Relaxed crystal structures

La4SbTe7 (P-4m2), relaxed in r2SCAN:
{"group": "P-4m2", "cell": {"a": 4.526, "c": 18.822}, "sites": [["La", "2g", 0, 0.5, 0.1388], ["La", "2g", 0, 0.5, 0.6362], ["Sb", "1a", 0, 0, 0], ["Te", "1b", 0.5, 0.5, 0], ["Te", "1c", 0.5, 0.5, 0.5], ["Te", "1d", 0, 0, 0.5], ["Te", "2g", 0, 0.5, 0.3175], ["Te", "2g", 0, 0.5, 0.8141]]}

RbHf5Te8 (C2/m), relaxed in r2SCAN:
{"group": "C2/m", "cell": {"a": 21.31, "b": 4.028, "c": 10.056, "beta": 104.97}, "sites": [["Rb", "2a", 0, 0, 0], ["Hf", "2d", 0, 0.5, 0.5], ["Hf", "4i", 0.1533, 0, 0.5075], ["Hf", "4i", 0.2068, 0, 0.8419], ["Te", "4i", 0.0703, 0, 0.6852], ["Te", "4i", 0.2551, 0, 0.3385], ["Te", "4i", 0.339, 0, 0.9997], ["Te", "4i", 0.4132, 0, 0.6813]]}
